Relaxed structures from a DFT study of interstitial Al at the Frank partial of vacancy type in Si (Fd-3m)

They can include metastable forms and reference structures, such as a clean host or a free molecule. Learned potentials proposed many of the starting structures, and made any amorphous part.

The defect in the dipole's cell (AlSi616, charge +1), relaxed in r2SCAN:
617
Lattice="21.269 -20.057 -2.2998 19.0102 20.057 1.6686 0 0 15.3992" pbc="T T T"
Si 29.677 -3.198 -0.69
Si 31.881 -7.071 -0.579
Si 34.05 -6.051 -0.599
Si 34.071 -3.656 -0.633
Si 36.298 -2.788 -0.631
Si 29.719 -10.598 -0.453
Si 23 -13.386 -0.362
Si 23.027 -11.035 -0.367
Si 25.256 -10.167 -0.396
Si 25.284 -7.81 -0.397
Si 20.731 -7.302 -0.36
Si 27.475 -6.814 -0.432
Si 20.713 -4.996 -0.355
Si 27.53 -4.43 -0.436
Si 22.911 -4.219 -0.374
Si 18.587 -1.136 -0.363
Si 18.444 -17.277 -0.338
Si 20.717 -16.524 -0.347
Si 20.744 -14.174 -0.341
Si 16.187 -13.325 -0.302
Si 16.197 -10.962 -0.294
Si 18.48 -10.345 -0.33
Si 18.492 -8.026 -0.337
Si 14.017 -6.883 -0.294
Si 14.032 -4.549 -0.329
Si 16.337 -4.171 -0.344
Si 22.719 -1.941 -0.287
Si 11.761 -9.717 -0.195
Si 11.728 -7.329 -0.164
Si 24.819 -1.105 -0.245
Si 7.361 -6.054 -0.085
Si 24.813 1.163 -0.13
Si 7.394 -3.636 -0.043
Si 9.663 -2.886 -0.048
Si 2.824 -0.381 0.042
Si 27.087 1.396 0.007
Si 7.314 0.439 0.129
Si 9.549 -0.348 0.241
Si 30.75 0.347 1.085
Al 28.352 -2.071 1.202
Si 32.984 -0.437 1.207
Si 30.804 -3.942 1.286
Si 32.952 -2.875 1.296
Si 13.174 -1.368 1.277
Si 39.709 -0.379 1.303
Si 37.462 0.396 1.279
Si 30.752 -6.354 1.352
Si 15.451 -1.138 1.435
Si 30.617 2.913 1.372
Si 32.893 3.652 1.368
Si 32.92 6.074 1.408
Si 26.373 -13.257 1.535
Si 26.401 -10.882 1.522
Si 28.583 -9.885 1.48
Si 28.627 -7.498 1.472
Si 24.115 -7.154 1.534
Si 24.074 -4.828 1.548
Si 26.266 -3.853 1.521
Si 15.427 1.127 1.531
Si 28.554 7.353 1.489
Si 28.523 9.741 1.519
Si 21.867 -17.287 1.575
Si 24.124 -16.489 1.568
Si 17.322 -14.124 1.615
Si 24.145 -14.126 1.56
Si 19.599 -13.424 1.589
Si 19.622 -11.086 1.59
Si 21.876 -10.321 1.563
Si 15.11 -10.097 1.639
Si 21.887 -7.988 1.561
Si 15.105 -7.752 1.626
Si 17.395 -7.244 1.592
Si 17.412 -4.946 1.582
Si 19.63 -4.227 1.577
Si 12.964 -3.656 1.594
Si 19.594 -1.921 1.573
Si 21.735 -1.145 1.638
Si 17.533 1.95 1.608
Si 26.265 6.909 1.618
Si 24.083 10.98 1.617
Si 24.097 13.342 1.624
Si 12.836 -10.646 1.712
Si 21.695 1.155 1.687
Si 17.356 4.229 1.68
Si 23.942 4.193 1.668
Si 12.774 4.421 1.738
Si 26.245 4.574 1.658
Si 19.555 5.008 1.672
Si 19.547 7.314 1.677
Si 14.993 7.807 1.713
Si 21.786 8.041 1.658
Si 15.027 10.167 1.711
Si 21.802 10.359 1.65
Si 17.255 11.043 1.684
Si 17.287 13.395 1.679
Si 19.541 14.187 1.661
Si 19.57 16.537 1.666
Si 21.843 17.292 1.66
Si 8.415 -6.998 1.824
Si 10.659 -6.371 1.786
Si 10.661 -3.952 1.835
Si 25.908 -1.528 1.756
Si 23.838 1.922 1.79
Si 12.804 6.799 1.751
Si 10.574 10.586 1.755
Si 3.981 -3.552 1.909
Si 6.251 -2.802 1.898
Si 3.998 2.801 1.943
Si 10.693 3.147 1.931
Si 6.233 3.66 1.933
Si 6.243 6.055 1.907
Si 8.421 7.054 1.873
Si 6.198 -0.389 2.028
Si 3.962 0.407 1.979
Si 27.599 0.24 2.051
Si 10.566 0.681 2.222
Si 29.699 -0.585 2.992
Si 12.603 -0.119 3.145
Si 34.099 0.408 3.15
Si 34.066 -3.656 3.236
Si 29.606 -3.165 3.184
Si 36.296 -2.787 3.226
Si 36.332 -0.394 3.196
Si 31.877 -7.06 3.29
Si 34.049 -6.05 3.258
Si 34.036 2.822 3.277
Si 36.307 3.569 3.263
Si 29.627 3.977 3.346
Si 29.718 -10.597 3.4
Si 27.472 -6.805 3.399
Si 27.49 -4.425 3.415
Si 16.445 -1.902 3.381
Si 29.626 6.398 3.389
Si 31.871 7.021 3.351
Si 18.446 -17.276 3.513
Si 20.718 -16.523 3.503
Si 20.745 -14.173 3.509
Si 23 -13.385 3.487
Si 16.192 -13.319 3.549
Si 23.027 -11.034 3.483
Si 18.483 -10.341 3.521
Si 25.256 -10.164 3.451
Si 18.495 -8.023 3.514
Si 25.284 -7.806 3.45
Si 20.734 -7.299 3.493
Si 20.717 -4.993 3.5
Si 14.033 -4.549 3.521
Si 16.338 -4.171 3.507
Si 22.917 -4.215 3.497
Si 18.585 -1.135 3.489
Si 18.538 1.164 3.536
Si 14.22 1.583 3.452
Si 25.176 7.775 3.549
Si 25.174 10.119 3.534
Si 27.447 10.671 3.462
Si 16.201 -10.957 3.556
Si 14.018 -6.883 3.556
Si 22.717 -1.939 3.574
Si 20.68 1.939 3.601
Si 27.318 3.715 3.597
Si 13.973 3.869 3.638
Si 20.648 4.245 3.594
Si 16.161 4.821 3.615
Si 22.864 4.966 3.593
Si 16.16 7.148 3.63
Si 22.887 7.264 3.58
Si 18.386 7.996 3.606
Si 18.406 10.328 3.605
Si 13.886 10.886 3.642
Si 20.659 11.099 3.58
Si 13.917 13.263 3.628
Si 20.687 13.438 3.581
Si 16.143 14.137 3.607
Si 22.963 14.141 3.558
Si 16.166 16.5 3.599
Si 18.422 17.301 3.594
Si 11.761 -9.715 3.656
Si 11.729 -7.328 3.687
Si 24.806 -1.087 3.731
Si 24.827 1.178 3.75
Si 11.669 7.492 3.688
Si 11.708 9.881 3.68
Si 7.361 -6.054 3.765
Si 7.395 -3.636 3.806
Si 9.663 -2.887 3.802
Si 9.549 3.893 3.849
Si 9.562 6.325 3.798
Si 2.824 -0.381 3.892
Si 0.578 0.393 3.868
Si 7.368 2.876 3.862
Si 7.314 0.439 3.979
Si 27.106 1.435 3.966
Si 9.548 -0.348 4.09
Si 32.986 -0.42 5.047
Si 30.765 0.414 4.981
Si 32.925 -2.856 5.149
Si 13.174 -1.368 5.127
Si 37.468 0.397 5.132
Si 30.721 -6.316 5.202
Si 30.743 -3.877 5.17
Si 39.713 -0.379 5.154
Si 30.631 2.938 5.243
Si 32.902 3.666 5.221
Si 28.578 -9.873 5.327
Si 28.612 -7.48 5.319
Si 15.451 -1.138 5.286
Si 32.928 6.082 5.259
Si 28.555 7.356 5.34
Si 21.868 -17.286 5.426
Si 24.125 -16.488 5.418
Si 24.145 -14.125 5.409
Si 19.601 -13.421 5.439
Si 26.373 -13.254 5.384
Si 19.626 -11.083 5.44
Si 26.399 -10.877 5.372
Si 21.88 -10.315 5.413
Si 21.897 -7.982 5.412
Si 17.395 -7.244 5.442
Si 24.125 -7.137 5.386
Si 17.412 -4.946 5.433
Si 24.122 -4.81 5.404
Si 19.629 -4.227 5.43
Si 26.312 -3.857 5.379
Si 12.964 -3.656 5.444
Si 19.589 -1.922 5.426
Si 15.428 1.127 5.381
Si 28.524 9.743 5.369
Si 17.324 -14.122 5.465
Si 15.11 -10.095 5.489
Si 15.105 -7.751 5.476
Si 21.727 -1.146 5.498
Si 21.69 1.155 5.535
Si 17.535 1.95 5.458
Si 17.356 4.229 5.53
Si 23.941 4.203 5.522
Si 26.245 4.589 5.521
Si 19.556 5.007 5.523
Si 26.264 6.919 5.474
Si 19.548 7.314 5.527
Si 21.786 8.041 5.509
Si 21.802 10.359 5.5
Si 17.255 11.043 5.534
Si 24.083 10.98 5.467
Si 24.098 13.342 5.474
Si 17.286 13.395 5.529
Si 19.541 14.187 5.51
Si 19.571 16.537 5.516
Si 21.843 17.292 5.509
Si 12.837 -10.645 5.563
Si 10.659 -6.37 5.637
Si 26.078 -1.573 5.599
Si 12.774 4.421 5.588
Si 12.804 6.799 5.601
Si 14.993 7.808 5.562
Si 15.027 10.167 5.561
Si 10.571 10.593 5.614
Si 8.415 -6.997 5.674
Si 10.661 -3.952 5.685
Si 6.252 -2.802 5.748
Si 23.827 1.936 5.653
Si 8.421 7.056 5.725
Si 3.982 -3.552 5.759
Si 3.962 0.408 5.829
Si 3.999 2.801 5.793
Si 10.693 3.147 5.781
Si 6.233 3.661 5.784
Si 6.244 6.055 5.758
Si 6.199 -0.389 5.878
Si 27.689 0.133 5.903
Si 10.565 0.681 6.072
Si 29.729 -0.657 6.81
Si 36.33 -0.393 7.044
Si 12.602 -0.119 6.994
Si 34.096 0.409 6.999
Si 31.865 -7.046 7.13
Si 34.044 -6.045 7.103
Si 34.055 -3.65 7.079
Si 29.591 -3.127 7.08
Si 36.291 -2.787 7.072
Si 34.04 2.824 7.127
Si 36.309 3.571 7.113
Si 29.716 -10.59 7.246
Si 16.444 -1.902 7.233
Si 29.623 3.989 7.201
Si 29.625 6.404 7.243
Si 31.871 7.024 7.201
Si 23.002 -13.382 7.338
Si 23.031 -11.03 7.333
Si 25.26 -10.157 7.303
Si 25.292 -7.797 7.303
Si 20.736 -7.298 7.342
Si 27.483 -6.79 7.261
Si 20.726 -4.992 7.348
Si 27.515 -4.411 7.278
Si 22.927 -4.215 7.34
Si 18.584 -1.135 7.343
Si 14.219 1.582 7.3
Si 27.447 10.672 7.312
Si 18.447 -17.275 7.362
Si 20.719 -16.522 7.353
Si 20.747 -14.172 7.359
Si 16.189 -13.321 7.398
Si 16.201 -10.959 7.406
Si 18.483 -10.341 7.37
Si 18.496 -8.023 7.363
Si 14.018 -6.883 7.407
Si 14.032 -4.549 7.371
Si 16.337 -4.171 7.357
Si 22.746 -1.937 7.417
Si 18.538 1.164 7.387
Si 27.321 3.682 7.438
Si 20.649 4.244 7.445
Si 22.864 4.968 7.447
Si 22.887 7.265 7.433
Si 25.175 7.779 7.404
Si 25.174 10.122 7.387
Si 20.659 11.099 7.43
Si 20.687 13.438 7.431
Si 22.963 14.142 7.407
Si 18.424 17.301 7.444
Si 11.761 -9.716 7.505
Si 11.729 -7.328 7.536
Si 24.852 -1.11 7.506
Si 20.68 1.938 7.453
Si 13.973 3.868 7.487
Si 16.161 4.821 7.464
Si 16.16 7.148 7.479
Si 11.67 7.491 7.539
Si 18.386 7.996 7.456
Si 11.709 9.88 7.532
Si 18.406 10.328 7.454
Si 13.887 10.885 7.492
Si 13.918 13.262 7.48
Si 16.144 14.137 7.458
Si 16.167 16.5 7.451
Si 7.361 -6.053 7.615
Si 24.832 1.157 7.589
Si 9.562 6.324 7.649
Si 7.395 -3.635 7.656
Si 9.663 -2.886 7.652
Si 2.826 -0.381 7.742
Si 0.58 0.394 7.719
Si 7.368 2.876 7.712
Si 9.549 3.893 7.699
Si 7.314 0.44 7.829
Si 27.109 1.393 7.759
Si 9.548 -0.348 7.94
Si 30.743 0.373 8.787
Si 32.975 -0.423 8.893
Si 30.745 -3.886 9.001
Si 32.923 -2.861 9
Si 13.171 -1.368 8.977
Si 39.712 -0.379 9.003
Si 37.466 0.397 8.981
Si 30.727 -6.319 9.058
Si 15.448 -1.138 9.135
Si 30.625 2.913 9.076
Si 32.894 3.659 9.068
Si 32.925 6.077 9.108
Si 26.373 -13.254 9.235
Si 26.401 -10.877 9.222
Si 28.58 -9.876 9.179
Si 28.62 -7.486 9.172
Si 24.124 -7.136 9.235
Si 26.311 -3.855 9.227
Si 15.425 1.127 9.23
Si 28.553 7.359 9.19
Si 28.522 9.744 9.219
Si 21.867 -17.286 9.276
Si 24.125 -16.487 9.268
Si 17.323 -14.123 9.314
Si 24.146 -14.124 9.259
Si 19.601 -13.422 9.288
Si 19.626 -11.083 9.29
Si 21.88 -10.315 9.263
Si 15.11 -10.096 9.338
Si 21.898 -7.983 9.261
Si 15.106 -7.752 9.325
Si 17.396 -7.244 9.291
Si 17.415 -4.946 9.282
Si 24.123 -4.809 9.253
Si 19.634 -4.227 9.277
Si 12.963 -3.656 9.294
Si 19.602 -1.922 9.273
Si 21.744 -1.149 9.338
Si 17.532 1.951 9.306
Si 26.266 6.905 9.32
Si 24.083 10.983 9.318
Si 24.097 13.343 9.325
Si 12.837 -10.647 9.412
Si 26.069 -1.569 9.428
Si 21.694 1.151 9.386
Si 17.355 4.229 9.379
Si 23.945 4.188 9.369
Si 12.775 4.419 9.437
Si 26.249 4.569 9.36
Si 19.555 5.008 9.372
Si 12.806 6.795 9.449
Si 19.547 7.314 9.377
Si 14.994 7.806 9.412
Si 21.785 8.043 9.359
Si 15.029 10.166 9.411
Si 21.802 10.361 9.351
Si 17.256 11.042 9.383
Si 17.288 13.394 9.379
Si 19.542 14.187 9.36
Si 19.574 16.537 9.365
Si 21.845 17.292 9.359
Si 8.414 -6.998 9.524
Si 10.658 -6.371 9.486
Si 10.66 -3.952 9.535
Si 23.835 1.918 9.493
Si 10.568 10.602 9.458
Si 3.982 -3.551 9.609
Si 6.252 -2.802 9.598
Si 3.999 2.802 9.643
Si 10.693 3.146 9.631
Si 6.233 3.662 9.633
Si 6.243 6.057 9.607
Si 8.421 7.06 9.573
Si 6.199 -0.389 9.729
Si 27.684 0.135 9.734
Si 3.962 0.408 9.679
Si 10.565 0.681 9.922
Si 29.724 -0.663 10.65
Si 12.602 -0.119 10.845
Si 34.089 0.407 10.844
Si 34.07 -3.653 10.919
Si 29.599 -3.137 10.914
Si 36.299 -2.787 10.918
Si 36.325 -0.393 10.892
Si 31.877 -7.069 10.97
Si 34.048 -6.049 10.953
Si 34.037 2.822 10.974
Si 36.307 3.57 10.962
Si 29.623 3.982 11.037
Si 31.87 7.022 11.05
Si 29.718 -10.594 11.097
Si 27.482 -6.792 11.109
Si 27.519 -4.414 11.122
Si 16.444 -1.903 11.08
Si 29.625 6.399 11.086
Si 18.444 -17.276 11.211
Si 20.717 -16.523 11.203
Si 20.745 -14.173 11.208
Si 23.001 -13.383 11.187
Si 16.191 -13.32 11.247
Si 23.03 -11.031 11.182
Si 18.483 -10.341 11.22
Si 25.259 -10.158 11.152
Si 18.496 -8.023 11.212
Si 25.292 -7.798 11.151
Si 20.736 -7.299 11.191
Si 20.726 -4.993 11.198
Si 14.031 -4.55 11.22
Si 16.336 -4.172 11.204
Si 22.927 -4.217 11.188
Si 18.585 -1.136 11.184
Si 18.534 1.164 11.234
Si 14.22 1.582 11.151
Si 25.175 7.774 11.247
Si 25.173 10.118 11.234
Si 27.446 10.671 11.162
Si 16.201 -10.959 11.255
Si 14.017 -6.884 11.256
Si 22.75 -1.938 11.266
Si 24.857 -1.115 11.345
Si 20.674 1.938 11.296
Si 27.322 3.673 11.286
Si 13.974 3.867 11.337
Si 20.648 4.243 11.293
Si 16.161 4.82 11.314
Si 22.864 4.965 11.29
Si 16.161 7.147 11.329
Si 22.887 7.263 11.28
Si 18.386 7.996 11.306
Si 18.406 10.328 11.304
Si 13.887 10.886 11.339
Si 20.659 11.1 11.28
Si 13.916 13.263 11.325
Si 20.687 13.438 11.281
Si 16.143 14.137 11.305
Si 22.963 14.142 11.258
Si 16.169 16.501 11.294
Si 18.425 17.301 11.291
Si 11.76 -9.717 11.355
Si 11.728 -7.329 11.386
Si 24.834 1.151 11.438
Si 11.67 7.49 11.383
Si 11.71 9.879 11.373
Si 7.361 -6.054 11.465
Si 7.394 -3.636 11.506
Si 9.663 -2.887 11.502
Si 9.548 3.894 11.548
Si 9.561 6.326 11.496
Si 2.824 -0.38 11.592
Si 0.578 0.394 11.569
Si 27.112 1.381 11.602
Si 7.368 2.876 11.561
Si 7.314 0.44 11.679
Si 9.548 -0.348 11.79
Si 30.741 0.397 12.618
Si 32.969 -0.423 12.74
Si 30.799 -3.937 12.783
Si 32.945 -2.862 12.837
Si 13.174 -1.368 12.827
Si 37.46 0.396 12.83
Si 30.737 -6.356 12.895
Si 39.708 -0.379 12.853
Si 30.629 2.927 12.917
Si 32.898 3.662 12.916
Si 28.579 -9.88 13.031
Si 28.617 -7.49 13.02
Si 15.452 -1.138 12.985
Si 32.927 6.079 12.958
Si 28.553 7.352 13.037
Si 21.866 -17.287 13.125
Si 24.124 -16.489 13.117
Si 24.145 -14.126 13.109
Si 19.599 -13.424 13.138
Si 26.373 -13.256 13.084
Si 19.624 -11.085 13.139
Si 26.399 -10.88 13.071
Si 21.878 -10.317 13.112
Si 21.896 -7.985 13.111
Si 17.393 -7.245 13.14
Si 24.124 -7.141 13.085
Si 17.41 -4.948 13.13
Si 24.122 -4.814 13.102
Si 19.626 -4.229 13.122
Si 26.315 -3.864 13.073
Si 12.964 -3.656 13.144
Si 19.592 -1.923 13.118
Si 15.428 1.127 13.082
Si 28.522 9.74 13.068
Si 17.322 -14.125 13.164
Si 15.109 -10.098 13.188
Si 15.104 -7.754 13.175
Si 21.732 -1.148 13.178
Si 21.68 1.151 13.23
Si 17.535 1.95 13.158
Si 17.356 4.228 13.23
Si 23.942 4.193 13.216
Si 26.246 4.574 13.202
Si 19.555 5.007 13.221
Si 26.264 6.908 13.167
Si 19.548 7.313 13.227
Si 21.786 8.04 13.208
Si 21.802 10.359 13.2
Si 17.255 11.043 13.233
Si 24.083 10.98 13.167
Si 24.097 13.342 13.174
Si 17.287 13.395 13.227
Si 19.541 14.188 13.209
Si 19.572 16.538 13.215
Si 21.843 17.293 13.209
Si 12.835 -10.649 13.262
Si 10.658 -6.371 13.336
Si 26.073 -1.581 13.271
Si 23.818 1.924 13.326
Si 12.774 4.42 13.286
Si 12.805 6.798 13.297
Si 14.993 7.807 13.261
Si 15.028 10.166 13.259
Si 10.575 10.587 13.303
Si 8.415 -6.999 13.374
Si 10.661 -3.952 13.385
Si 6.251 -2.802 13.448
Si 8.421 7.058 13.424
Si 3.981 -3.552 13.459
Si 3.962 0.408 13.529
Si 3.999 2.801 13.492
Si 10.693 3.147 13.48
Si 6.233 3.662 13.483
Si 6.243 6.056 13.457
Si 6.199 -0.389 13.578
Si 27.703 0.108 13.576
Si 10.565 0.681 13.771
Si 29.751 -0.708 14.479
Si 36.321 -0.394 14.743
Si 12.602 -0.118 14.694
Si 34.082 0.402 14.696
Si 34.034 2.818 14.824
Si 36.305 3.568 14.812
Si 16.446 -1.902 14.93
Si 29.62 3.974 14.888
Si 29.623 6.396 14.938
Si 31.869 7.019 14.899
Si 14.219 1.583 15.001
Si 27.447 10.67 15.011
Si 18.538 1.164 15.088
Si 27.315 3.689 15.131
Si 20.648 4.244 15.144
Si 22.865 4.965 15.14
Si 22.887 7.262 15.13
Si 25.176 7.774 15.097
Si 25.174 10.118 15.084
Si 20.659 11.099 15.129
Si 20.686 13.438 15.13
Si 22.963 14.141 15.107
Si 16.17 16.5 15.144
Si 18.424 17.301 15.142
Si 20.68 1.938 15.151
Si 13.973 3.869 15.187
Si 16.161 4.821 15.164
Si 16.16 7.148 15.179
Si 11.671 7.489 15.235
Si 18.385 7.996 15.155
Si 11.712 9.876 15.224
Si 18.406 10.329 15.154
Si 13.888 10.884 15.189
Si 13.92 13.261 15.174
Si 16.145 14.137 15.155
Si 9.563 6.324 15.346
Si 0.577 0.393 15.417
Si 7.368 2.876 15.411
Si 9.549 3.893 15.398
